Relaxed structures from a DFT study of N on O's site in amorphous InGaZnO4

They can include metastable forms and reference structures, such as a clean host or a free molecule. Learned potentials proposed many of the starting structures, and made any amorphous part.

A periodic cell (Ga24In24NO95Zn24, charge +1), relaxed in r2SCAN:
168
Lattice="12.9229 0 0 0 12.9229 0 0 0 12.9229" pbc="T T T"
Ga 11.194 2.027 0.045
O 9.644 2.979 0.139
O 8.528 8.439 0.079
Ga 12.856 10.937 0.126
Ga 7.024 5.059 0.206
O 5.722 1.015 0.412
O 1.512 4.053 0.627
O 8.853 5.583 0.563
O 11.524 9.819 0.662
O 10.881 0.241 0.878
Ga 9.7 7.192 0.922
Ga 3.289 4.23 1.131
O 6.443 10.442 1.061
O 4.647 8.177 1.283
In 6.77 8.393 1.264
O 3.512 11.15 1.34
O 8.145 12.776 1.396
In 3.991 1.285 1.52
O 0.354 11.859 1.614
Ga 0.101 0.77 1.683
O 12.042 2.4 1.71
O 6.95 3.911 1.718
Ga 1.771 6.968 1.816
In 9.17 4.003 1.936
In 12.785 4.408 1.944
Zn 6.827 1.056 1.983
O 1.995 0.965 2.068
O 3.174 5.8 2.191
Ga 5.188 11.134 2.157
Ga 9.715 12.86 2.286
O 10.405 7.721 2.501
Zn 11.042 9.59 2.531
Zn 2.12 11.853 2.472
O 2.237 8.572 2.618
O 3.641 3.154 2.656
O 5.121 12.848 2.734
O 0.362 6.319 2.802
O 7.201 7.129 2.771
O 10.929 4.553 2.945
Ga 4.05 8.457 2.971
O 10.363 11.422 3.231
O 9.57 1.423 3.418
O 12.708 0.793 3.627
Ga 6.764 3.714 3.603
O 4.938 9.971 3.55
O 6.561 1.867 3.749
Zn 3.85 5.006 3.8
Zn 11.043 6.375 3.772
In 11.378 2.451 3.868
O 0.429 3.533 3.891
O 8.496 4.246 3.941
In 1.936 2.166 3.958
O 12.32 9.753 4.064
Zn 1.351 9.388 4.155
O 1.69 11.302 4.228
Ga 6.307 6.676 4.258
O 5.668 4.923 4.36
O 4.555 7.387 4.358
In 12.432 11.887 4.513
Zn 5.171 0.661 4.56
Zn 0.96 6.279 4.721
O 8.005 9.821 4.686
O 3.29 0.997 4.846
Zn 8.196 1.311 4.844
Zn 9.243 11.266 4.837
Zn 6.073 10.213 5.076
O 2.72 5.449 5.336
O 10.266 7.566 5.348
O 12.196 5.721 5.473
O 1.558 7.999 5.528
Ga 8.583 8.339 5.595
Zn 11.6 8.913 5.595
Zn 9.218 3.961 5.696
O 5.07 12.034 5.721
O 7.149 7.196 5.791
O 11.013 2.945 5.887
Zn 3.397 7.323 5.882
In 2.762 12.203 5.927
O 8.101 12.559 5.883
Zn 12.803 3.929 5.964
O 10.842 11.783 6.003
O 7.773 2.72 6.084
O 1.69 2.977 6.278
O 0.633 12.773 6.336
Ga 2.845 4.337 6.802
Zn 10.896 6.228 6.811
O 2.514 10.406 6.913
O 5.951 9.824 6.98
Zn 6.454 11.958 7.048
Zn 1.234 9.03 7.194
O 12.278 9.57 7.245
O 4.473 3.696 7.357
O 9.661 4.819 7.442
O 8.699 8.717 7.421
Zn 4.148 9.842 7.619
In 9.379 12.461 7.586
In 0.969 1.548 7.702
O 4.093 7.736 7.652
In 12.316 11.682 7.675
O 2.902 0.575 7.847
Ga 7.607 2.198 7.787
In 6.638 8.024 7.796
O 6.208 1.007 8.064
O 12.778 3.513 8.072
In 10.819 2.834 8.204
O 2.22 5.411 8.206
O 9.239 1.481 8.281
O 11.303 7.178 8.391
O 12.012 0.886 8.494
In 4.364 1.923 8.468
Zn 5.724 4.585 8.612
O 6.86 6.115 8.584
In 10.411 9.102 8.551
O 7.585 11.835 8.709
O 10.501 11.218 8.787
Ga 8.482 5.158 8.854
Ga 2.936 7.001 8.878
O 7.463 3.576 8.991
O 1.424 8.125 9.021
Zn 0.762 4.631 9.266
O 4.159 10.81 9.322
O 0.794 11.662 9.308
Ga 12.659 7.463 9.561
In 2.815 12.396 9.735
Ga 6.424 12.899 9.839
O 6.396 8.684 9.87
O 4.678 3.483 10.039
O 1.533 1.367 10.087
O 10.228 3.741 10.087
Zn 8.237 10.706 10.143
O 4.64 0.659 10.221
O 9.143 9.013 10.274
O 11.98 9.013 10.302
Zn 0.679 10.025 10.286
O 8.932 6.038 10.405
O 3.752 6.472 10.435
In 12.582 0.371 10.468
O 12.786 5.909 10.508
Ga 5.306 10.019 10.491
O 7.32 1.17 10.903
O 1.835 4.278 10.939
Ga 3.662 4.689 10.93
In 8.73 2.655 11.082
In 7.738 7.576 11.067
O 6.443 11.377 11.074
O 10.548 1.16 11.279
In 10.674 5.386 11.416
O 11.903 11.659 11.6
In 5.573 2.233 11.678
O 7.028 3.786 11.824
O 4.251 9.199 11.767
O 2.296 11.748 11.774
In 10.457 9.262 11.898
O 9.09 11.185 11.925
In 1.698 2.39 11.952
N 1.474 10.413 12.019
Ga 0.812 5.434 12.177
Ga 10.31 12.46 12.155
O 10.855 7.23 12.39
O 0.048 1.32 12.515
O 6.385 6.753 12.536
In 4.171 7.148 12.466
O 3.585 2.503 12.723
O 4.263 5.023 12.661
Ga 3.189 10.272 12.746
O 12.123 4.675 12.77
O 1.802 6.873 12.873
Zn 7.371 11.716 12.867

A periodic cell (Ga24In24NO95Zn24, charge +1), relaxed in HSE06:
168
Lattice="12.9229 0 0 0 12.9229 0 0 0 12.9229" pbc="T T T"
Ga 11.186 2.016 0.058
O 8.517 8.438 0.078
Ga 12.873 10.935 0.096
O 9.64 2.967 0.171
Ga 7.045 5.062 0.201
O 5.701 1.103 0.427
O 1.491 4.062 0.63
O 8.865 5.592 0.565
O 11.543 9.819 0.632
O 10.881 0.234 0.883
Ga 9.707 7.203 0.907
Ga 3.264 4.24 1.13
O 6.434 10.415 1.081
O 4.663 8.133 1.287
In 6.772 8.373 1.271
O 3.496 11.093 1.348
O 8.147 12.755 1.393
In 3.977 1.318 1.511
O 0.373 11.865 1.572
Ga 0.096 0.761 1.686
O 12.046 2.392 1.711
O 6.972 3.942 1.719
Ga 1.765 6.957 1.817
In 9.176 4.026 1.939
In 12.777 4.397 1.947
Zn 6.822 1.029 1.97
O 1.995 0.966 2.074
O 3.162 5.793 2.198
Ga 5.168 11.115 2.158
Ga 9.715 12.848 2.287
O 10.428 7.722 2.477
Zn 11.053 9.601 2.511
Zn 2.116 11.856 2.466
O 2.245 8.551 2.623
O 3.618 3.156 2.651
O 5.09 12.841 2.698
O 0.366 6.299 2.806
O 7.214 7.157 2.797
O 10.933 4.544 2.943
Ga 4.056 8.437 2.966
O 10.34 11.402 3.218
O 9.58 1.393 3.431
O 4.939 9.951 3.548
O 12.68 0.763 3.614
Ga 6.776 3.702 3.592
O 6.556 1.856 3.734
Zn 3.86 5.024 3.808
Zn 11.061 6.378 3.758
In 1.944 2.167 3.944
In 11.376 2.429 3.863
O 0.423 3.497 3.886
O 8.508 4.209 3.938
Zn 1.352 9.393 4.14
O 12.323 9.773 4.062
O 1.689 11.312 4.231
O 5.685 4.918 4.34
Ga 6.314 6.672 4.266
O 4.556 7.367 4.354
Zn 5.146 0.648 4.532
In 12.443 11.887 4.539
Zn 0.961 6.282 4.733
O 8.008 9.823 4.71
Zn 8.189 1.311 4.84
Zn 9.246 11.27 4.836
O 3.271 0.999 4.856
Zn 6.071 10.206 5.084
O 2.72 5.44 5.347
O 10.276 7.578 5.341
O 12.2 5.715 5.481
O 1.556 8.009 5.524
Ga 8.589 8.336 5.592
Zn 11.608 8.929 5.594
Zn 9.223 3.934 5.706
O 5.072 12.033 5.713
O 7.151 7.205 5.793
O 11.013 2.929 5.876
Zn 3.393 7.32 5.881
In 2.756 12.207 5.931
O 8.112 12.56 5.892
Zn 12.786 3.912 5.961
O 10.853 11.789 6.005
O 7.767 2.711 6.086
O 1.672 2.979 6.3
O 0.633 12.771 6.351
Ga 2.827 4.335 6.814
Zn 10.892 6.233 6.809
O 2.533 10.42 6.91
O 5.952 9.821 6.994
Zn 6.458 11.978 7.044
Zn 1.243 9.049 7.186
O 12.287 9.59 7.243
O 4.447 3.691 7.378
O 8.716 8.708 7.418
O 9.665 4.817 7.453
Zn 4.151 9.839 7.647
In 9.38 12.471 7.582
In 0.964 1.544 7.707
O 4.057 7.744 7.657
In 12.314 11.689 7.687
Ga 7.607 2.2 7.79
In 6.671 8.042 7.803
O 2.898 0.592 7.862
O 6.207 1.015 8.069
O 12.759 3.498 8.09
In 10.813 2.839 8.228
O 2.206 5.416 8.213
O 9.248 1.489 8.256
O 11.313 7.205 8.375
O 12.021 0.882 8.512
In 4.37 1.922 8.477
In 10.415 9.11 8.547
Zn 5.717 4.591 8.602
O 6.854 6.129 8.561
O 7.59 11.856 8.717
Ga 8.463 5.167 8.843
O 10.491 11.218 8.763
Ga 2.92 7.004 8.886
O 7.448 3.592 8.964
O 1.414 8.135 9.028
Zn 0.749 4.634 9.266
O 0.804 11.668 9.303
O 4.153 10.805 9.353
Ga 12.65 7.473 9.562
In 2.819 12.404 9.735
O 6.416 8.687 9.881
Ga 6.431 12.906 9.853
O 1.534 1.364 10.103
O 4.664 3.489 10.05
O 10.217 3.73 10.114
Zn 8.248 10.714 10.138
O 4.645 0.659 10.217
O 9.156 9.018 10.271
O 11.987 9.026 10.297
Zn 0.717 10.007 10.254
O 8.931 6.043 10.391
O 3.733 6.469 10.44
In 12.596 0.377 10.471
O 12.771 5.919 10.503
Ga 5.319 10.018 10.502
O 7.308 1.207 10.89
O 1.814 4.284 10.947
Ga 3.639 4.689 10.937
In 8.735 2.655 11.126
In 7.758 7.583 11.073
O 6.46 11.373 11.079
O 10.536 1.161 11.297
In 10.676 5.394 11.399
O 11.917 11.681 11.591
In 5.569 2.257 11.668
O 7.037 3.79 11.825
O 4.271 9.19 11.78
O 2.305 11.73 11.759
In 1.682 2.402 11.949
In 10.475 9.262 11.88
O 9.121 11.175 11.922
N 1.495 10.438 11.99
Ga 0.796 5.444 12.183
Ga 10.328 12.458 12.158
O 10.832 7.238 12.359
O 0.038 1.34 12.505
O 6.398 6.745 12.526
In 4.194 7.139 12.458
O 3.556 2.515 12.713
O 4.239 5.029 12.662
Ga 3.186 10.251 12.738
O 12.107 4.709 12.779
O 1.789 6.871 12.881
Zn 7.419 11.631 12.889

A periodic cell (Ga24In24NO95Zn24, net moment 1 μB), relaxed in r2SCAN:
168
Lattice="12.9229 0 0 0 12.9229 0 0 0 12.9229" pbc="T T T"
O 5.803 0.712 0.111
Ga 11.211 1.961 0.053
O 9.698 2.968 0.115
O 8.512 8.353 0.06
Ga 7.011 5.022 0.211
Ga 12.723 10.767 0.278
O 1.576 4.016 0.644
O 8.825 5.527 0.621
In 3.797 0.448 0.691
O 11.229 9.869 0.738
O 10.865 0.197 0.874
Ga 9.679 7.129 0.954
O 6.473 10.466 1.023
Ga 3.36 4.156 1.188
O 4.709 8.135 1.327
In 6.791 8.411 1.261
O 3.462 11.099 1.327
O 8.078 12.886 1.411
Ga 0.127 0.698 1.664
O 12.085 2.35 1.693
O 6.92 3.817 1.685
O 0.33 11.773 1.664
Ga 1.79 6.948 1.835
O 2.037 0.876 1.916
Zn 6.609 1.115 1.862
In 9.178 3.91 1.947
In 12.821 4.366 1.945
Ga 5.185 11.079 2.123
O 3.222 5.835 2.167
Ga 9.655 12.882 2.273
O 10.378 7.666 2.538
Zn 2.101 11.776 2.535
O 5.004 12.857 2.509
Zn 10.889 9.569 2.626
O 2.237 8.546 2.666
O 3.642 3.275 2.795
O 0.378 6.284 2.809
O 7.237 7.195 2.812
O 10.953 4.497 2.939
Ga 4.055 8.431 2.984
O 10.296 11.447 3.243
O 9.588 1.479 3.38
O 4.927 9.971 3.539
O 12.726 0.729 3.594
Ga 6.73 3.695 3.584
O 6.528 1.839 3.699
In 2.088 2.154 3.724
Zn 3.829 5.009 3.821
Zn 11.067 6.326 3.776
In 11.444 2.403 3.86
O 0.494 3.457 3.87
O 8.471 4.253 3.906
O 12.272 9.744 4.077
Zn 1.313 9.36 4.177
O 5.682 4.948 4.338
Ga 6.325 6.689 4.272
O 1.662 11.268 4.282
Zn 5.067 0.635 4.359
O 4.585 7.429 4.411
In 12.423 11.872 4.543
Zn 0.973 6.289 4.735
O 8.004 9.809 4.704
Zn 8.167 1.314 4.773
O 3.248 0.981 4.856
Zn 9.225 11.273 4.856
Zn 6.061 10.214 5.068
O 2.731 5.498 5.369
O 10.283 7.569 5.377
O 12.207 5.685 5.451
Zn 9.264 3.953 5.638
O 1.537 8.002 5.565
Ga 8.592 8.329 5.615
O 5.09 12.044 5.615
Zn 11.603 8.929 5.651
O 7.158 7.184 5.829
O 11.054 2.943 5.868
Zn 12.878 3.896 5.926
Zn 3.4 7.361 5.911
O 8.134 12.594 5.868
O 7.806 2.736 6.023
O 10.852 11.755 6.031
In 2.758 12.212 5.951
O 1.74 3.004 6.338
O 0.639 12.773 6.381
Ga 2.884 4.365 6.814
Zn 10.944 6.218 6.813
O 2.528 10.403 6.908
O 5.936 9.86 6.977
Zn 6.468 12.028 6.958
Zn 1.252 9.039 7.245
O 4.55 3.755 7.314
O 12.299 9.589 7.29
O 9.681 4.819 7.418
O 8.694 8.747 7.433
In 9.401 12.459 7.595
In 1.005 1.577 7.731
Ga 7.651 2.225 7.728
O 4.117 7.754 7.682
Zn 4.151 9.879 7.668
In 12.351 11.694 7.728
In 6.621 8.067 7.807
O 2.936 0.587 7.862
O 6.26 1.016 7.954
O 12.788 3.549 8.074
O 9.27 1.499 8.242
In 10.852 2.843 8.176
O 2.293 5.395 8.258
In 4.425 1.96 8.36
O 11.314 7.186 8.389
O 12.042 0.896 8.514
Zn 5.758 4.636 8.623
In 10.399 9.11 8.578
O 6.9 6.185 8.683
O 7.604 11.818 8.657
Ga 8.523 5.174 8.84
O 10.534 11.234 8.817
O 7.483 3.608 8.926
Ga 2.962 7.011 8.911
O 1.43 8.079 9.003
Zn 0.789 4.648 9.27
O 4.104 10.834 9.361
O 0.835 11.698 9.429
Ga 12.67 7.492 9.567
In 2.881 12.507 9.82
Ga 6.473 12.913 9.758
O 6.332 8.713 9.89
O 4.703 3.535 10.006
O 4.742 0.757 10.109
O 1.534 1.442 10.077
O 10.288 3.724 10.084
Zn 8.152 10.673 10.153
O 9.066 8.977 10.259
O 11.893 9 10.312
O 8.974 6.01 10.417
In 12.598 0.4 10.501
O 12.802 5.93 10.516
O 3.775 6.504 10.48
Ga 5.237 10.039 10.547
Zn 0.473 10.173 10.494
O 7.396 1.193 10.785
Ga 3.698 4.713 10.943
O 1.866 4.306 10.952
In 7.659 7.496 11.002
O 6.419 11.406 11.01
In 8.797 2.642 11.068
O 10.579 1.097 11.281
In 10.731 5.377 11.414
In 5.623 2.231 11.592
O 11.972 11.614 11.659
O 7.071 3.755 11.812
O 4.162 9.261 11.825
In 10.321 9.2 11.923
O 9.029 11.194 11.91
O 2.932 12.232 11.928
In 1.724 2.426 11.971
Ga 10.325 12.382 12.15
Ga 0.851 5.445 12.182
N 1.231 9.964 12.255
O 10.863 7.197 12.441
O 0.08 1.298 12.502
O 6.366 6.709 12.519
In 4.134 7.173 12.518
Ga 2.999 10.473 12.569
O 3.655 2.395 12.717
O 4.273 4.987 12.687
O 12.183 4.671 12.778
Zn 7.239 11.916 12.826
O 1.812 6.883 12.887

A periodic cell (Ga24In24NO95Zn24, net moment 1 μB), relaxed in HSE06:
168
Lattice="12.9229 0 0 0 12.9229 0 0 0 12.9229" pbc="T T T"
O 5.787 0.732 0.108
Ga 11.209 1.951 0.064
O 9.691 2.944 0.149
O 8.505 8.353 0.062
Ga 7.024 5.025 0.207
Ga 12.736 10.762 0.257
O 1.563 4.02 0.648
O 8.832 5.531 0.622
In 3.795 0.451 0.677
O 11.254 9.851 0.713
O 10.877 0.186 0.881
Ga 9.683 7.132 0.943
O 6.47 10.455 1.037
Ga 3.342 4.179 1.191
O 4.718 8.112 1.321
In 6.792 8.409 1.266
O 3.459 11.096 1.32
O 8.087 12.891 1.392
O 0.352 11.772 1.626
Ga 0.117 0.685 1.665
O 12.09 2.341 1.693
O 6.936 3.842 1.687
Ga 1.784 6.941 1.836
O 2.033 0.876 1.911
Zn 6.609 1.096 1.856
In 9.184 3.931 1.947
In 12.816 4.353 1.947
Ga 5.172 11.07 2.121
O 3.216 5.839 2.178
Ga 9.655 12.87 2.269
O 10.396 7.661 2.518
Zn 2.099 11.784 2.53
O 4.995 12.848 2.495
Zn 10.893 9.576 2.611
O 2.242 8.534 2.665
O 3.631 3.288 2.787
O 0.384 6.263 2.813
O 7.235 7.221 2.823
O 10.959 4.485 2.934
Ga 4.059 8.413 2.974
O 10.249 11.414 3.218
O 9.601 1.442 3.397
O 4.928 9.954 3.529
O 12.685 0.692 3.577
Ga 6.743 3.691 3.575
O 6.523 1.838 3.688
In 2.102 2.152 3.691
Zn 3.842 5.014 3.828
Zn 11.088 6.325 3.763
In 11.442 2.381 3.855
O 0.492 3.416 3.862
O 8.486 4.218 3.902
O 12.274 9.768 4.08
Zn 1.312 9.365 4.164
Zn 5.049 0.63 4.346
O 5.701 4.949 4.322
Ga 6.329 6.692 4.275
O 1.664 11.278 4.283
O 4.583 7.415 4.403
In 12.446 11.874 4.582
Zn 0.976 6.287 4.748
O 8 9.811 4.733
O 3.227 0.981 4.849
Zn 8.162 1.318 4.769
Zn 9.22 11.279 4.848
Zn 6.05 10.208 5.074
O 2.732 5.485 5.38
O 10.29 7.585 5.375
O 12.211 5.678 5.457
Zn 9.273 3.924 5.647
O 1.538 8.009 5.559
Ga 8.595 8.33 5.62
O 5.088 12.047 5.613
Zn 11.604 8.952 5.653
O 7.159 7.195 5.827
O 11.058 2.927 5.856
Zn 12.861 3.875 5.925
Zn 3.398 7.356 5.908
O 8.141 12.596 5.872
O 7.802 2.73 6.026
O 10.858 11.763 6.029
In 2.754 12.219 5.954
O 1.715 3.007 6.38
O 0.638 12.769 6.4
Ga 2.867 4.36 6.83
Zn 10.936 6.224 6.81
O 2.545 10.415 6.896
O 5.933 9.854 6.988
Zn 6.471 12.046 6.954
Zn 1.261 9.056 7.237
O 4.524 3.741 7.331
O 12.308 9.613 7.291
O 9.686 4.816 7.43
O 8.704 8.731 7.44
In 9.401 12.468 7.584
In 1.001 1.572 7.75
Ga 7.652 2.227 7.731
O 4.087 7.76 7.686
Zn 4.149 9.877 7.689
In 12.344 11.704 7.743
In 6.641 8.081 7.811
O 2.933 0.598 7.876
O 6.259 1.025 7.957
O 12.765 3.534 8.102
O 9.281 1.504 8.215
In 10.844 2.848 8.206
O 2.284 5.397 8.268
In 4.428 1.955 8.367
O 11.325 7.212 8.373
O 12.05 0.891 8.535
Zn 5.749 4.631 8.617
O 6.888 6.188 8.646
In 10.399 9.114 8.581
O 7.612 11.84 8.66
Ga 8.498 5.186 8.823
O 10.518 11.23 8.793
O 7.474 3.619 8.905
Ga 2.947 7.014 8.916
O 1.42 8.085 9.001
Zn 0.781 4.648 9.274
O 4.102 10.832 9.384
O 0.842 11.711 9.428
Ga 12.666 7.501 9.563
Ga 6.484 -0.001 9.766
In 2.889 12.512 9.825
O 6.343 8.704 9.898
O 4.693 3.539 10.02
O 4.751 0.759 10.103
O 1.537 1.441 10.091
O 10.28 3.71 10.121
Zn 8.178 10.695 10.151
O 9.073 8.985 10.263
O 11.89 9.004 10.311
O 8.968 6.017 10.398
In 12.612 0.408 10.512
O 12.791 5.939 10.511
O 3.753 6.504 10.486
Ga 5.254 10.037 10.549
Zn 0.477 10.172 10.469
O 7.394 1.22 10.775
Ga 3.681 4.714 10.949
O 1.851 4.308 10.964
In 7.675 7.506 11.013
O 6.436 11.405 11.007
In 8.795 2.645 11.116
O 10.581 1.096 11.298
In 10.735 5.388 11.391
In 5.617 2.234 11.588
O 11.99 11.626 11.653
O 7.068 3.747 11.824
O 4.181 9.263 11.831
In 10.324 9.198 11.917
O 9.055 11.193 11.912
O 2.952 12.233 11.924
In 1.719 2.433 11.974
Ga 0.84 5.45 12.187
N 1.248 9.967 12.236
Ga 10.347 12.38 12.154
O 10.836 7.198 12.413
O 0.077 1.317 12.495
O 6.375 6.7 12.508
In 4.144 7.174 12.508
Ga 3.015 10.479 12.559
O 3.638 2.391 12.707
O 4.25 4.998 12.689
O 12.171 4.701 12.786
Zn 7.255 11.886 12.835
O 1.804 6.876 12.895

A periodic cell (Ga24In24NO95Zn24, charge -1), relaxed in r2SCAN:
168
Lattice="12.9229 0 0 0 12.9229 0 0 0 12.9229" pbc="T T T"
O 5.826 0.713 0.107
Ga 11.213 1.987 0.056
O 9.693 2.986 0.133
O 8.516 8.377 0.056
Ga 7.001 5.041 0.201
Ga 12.812 10.684 0.249
O 1.576 3.976 0.648
O 8.821 5.557 0.615
In 3.804 0.421 0.657
O 11.193 9.951 0.724
O 10.874 0.232 0.908
Ga 9.686 7.158 0.94
O 6.468 10.457 1.021
Ga 3.355 4.171 1.194
O 4.711 8.089 1.343
In 6.786 8.402 1.252
O 3.441 11.104 1.294
O 8.084 12.871 1.439
Ga 0.093 0.665 1.638
O 12.093 2.359 1.698
O 6.922 3.849 1.685
O 0.285 11.742 1.678
Ga 1.785 6.958 1.829
O 2.018 0.859 1.873
Zn 6.606 1.093 1.867
In 9.178 3.951 1.946
In 12.831 4.367 1.947
Ga 5.15 11.063 2.09
O 3.189 5.815 2.212
Ga 9.662 12.891 2.296
O 10.395 7.683 2.524
Zn 2.07 11.745 2.496
O 5.001 12.846 2.495
Zn 10.921 9.592 2.595
O 2.242 8.532 2.692
O 3.644 3.254 2.785
O 0.365 6.293 2.806
O 7.241 7.207 2.823
O 10.958 4.509 2.941
Ga 4.057 8.417 2.991
O 10.312 11.46 3.263
O 9.595 1.481 3.406
O 4.919 9.971 3.527
O 12.741 0.738 3.591
Ga 6.731 3.697 3.577
O 6.524 1.841 3.693
In 2.069 2.115 3.667
Zn 3.821 4.968 3.838
Zn 11.084 6.343 3.766
In 11.453 2.41 3.858
O 0.508 3.461 3.875
O 8.47 4.259 3.908
O 12.278 9.741 4.072
Zn 1.32 9.367 4.189
Zn 5.05 0.63 4.34
O 5.68 4.945 4.337
Ga 6.325 6.686 4.276
O 1.659 11.278 4.271
O 4.598 7.441 4.432
In 12.419 11.875 4.534
Zn 0.982 6.284 4.727
O 8.007 9.806 4.714
O 3.236 0.989 4.847
Zn 8.16 1.318 4.776
Zn 9.231 11.267 4.863
Zn 6.055 10.215 5.052
O 2.734 5.491 5.379
O 10.286 7.559 5.372
O 12.219 5.684 5.457
Zn 9.27 3.955 5.639
O 1.539 7.995 5.566
Ga 8.594 8.321 5.618
Zn 11.601 8.924 5.638
O 5.089 12.047 5.605
O 7.164 7.175 5.834
O 11.059 2.948 5.868
Zn 12.886 3.892 5.934
Zn 3.398 7.359 5.915
In 2.749 12.216 5.944
O 8.133 12.594 5.862
O 7.807 2.744 6.022
O 10.855 11.76 6.032
O 1.733 2.998 6.37
O 0.635 12.769 6.389
Ga 2.882 4.357 6.823
Zn 10.963 6.22 6.824
O 2.539 10.39 6.877
O 5.94 9.861 6.963
Zn 6.466 12.029 6.951
Zn 1.253 9.04 7.246
O 4.553 3.752 7.312
O 12.298 9.583 7.273
O 9.683 4.827 7.418
O 8.703 8.732 7.438
In 9.404 12.469 7.588
Ga 7.645 2.233 7.729
O 4.126 7.752 7.684
Zn 4.156 9.881 7.664
In 12.356 11.68 7.742
In 0.999 1.569 7.754
In 6.621 8.076 7.813
O 2.937 0.58 7.859
O 6.256 1.02 7.937
O 12.779 3.557 8.087
O 9.268 1.508 8.234
In 10.85 2.847 8.187
O 2.3 5.389 8.264
In 4.422 1.958 8.357
O 11.333 7.18 8.404
O 12.03 0.894 8.525
Zn 5.751 4.64 8.631
In 10.411 9.108 8.582
O 7.604 11.827 8.649
O 6.893 6.188 8.672
Ga 8.516 5.187 8.835
O 10.522 11.234 8.805
O 7.48 3.62 8.918
Ga 2.969 7.007 8.91
O 1.44 8.068 8.983
Zn 0.793 4.654 9.275
O 4.128 10.846 9.344
O 0.835 11.675 9.426
Ga 12.685 7.52 9.593
In 2.878 12.498 9.819
Ga 6.468 12.914 9.753
O 6.329 8.723 9.893
O 4.702 3.546 10.009
O 4.744 0.767 10.098
O 1.519 1.435 10.067
O 10.284 3.733 10.092
Zn 8.17 10.705 10.159
O 9.074 9.003 10.266
O 11.898 9.04 10.282
O 8.976 6.032 10.406
In 12.59 0.367 10.51
O 12.814 5.938 10.522
O 3.777 6.498 10.478
Ga 5.229 10.052 10.567
Zn 0.573 10.16 10.586
O 7.389 1.217 10.755
O 1.871 4.285 10.954
Ga 3.701 4.711 10.968
In 7.673 7.528 11.013
O 6.423 11.417 11.006
In 8.806 2.638 11.087
O 10.561 1.109 11.311
In 10.737 5.397 11.399
In 5.627 2.234 11.589
O 11.957 11.622 11.666
O 7.076 3.762 11.814
O 4.159 9.298 11.846
In 10.365 9.232 11.906
O 9.014 11.234 11.916
O 2.957 12.259 11.909
In 1.738 2.393 11.972
Ga 0.856 5.416 12.181
Ga 10.346 12.378 12.198
N 1.204 9.719 12.327
O 10.866 7.215 12.426
O 0.07 1.301 12.497
O 6.364 6.727 12.508
In 4.098 7.219 12.496
Ga 2.853 10.464 12.536
O 3.672 2.39 12.703
O 4.286 5.001 12.705
O 12.176 4.669 12.777
Zn 7.246 11.909 12.835
O 1.859 6.793 12.9
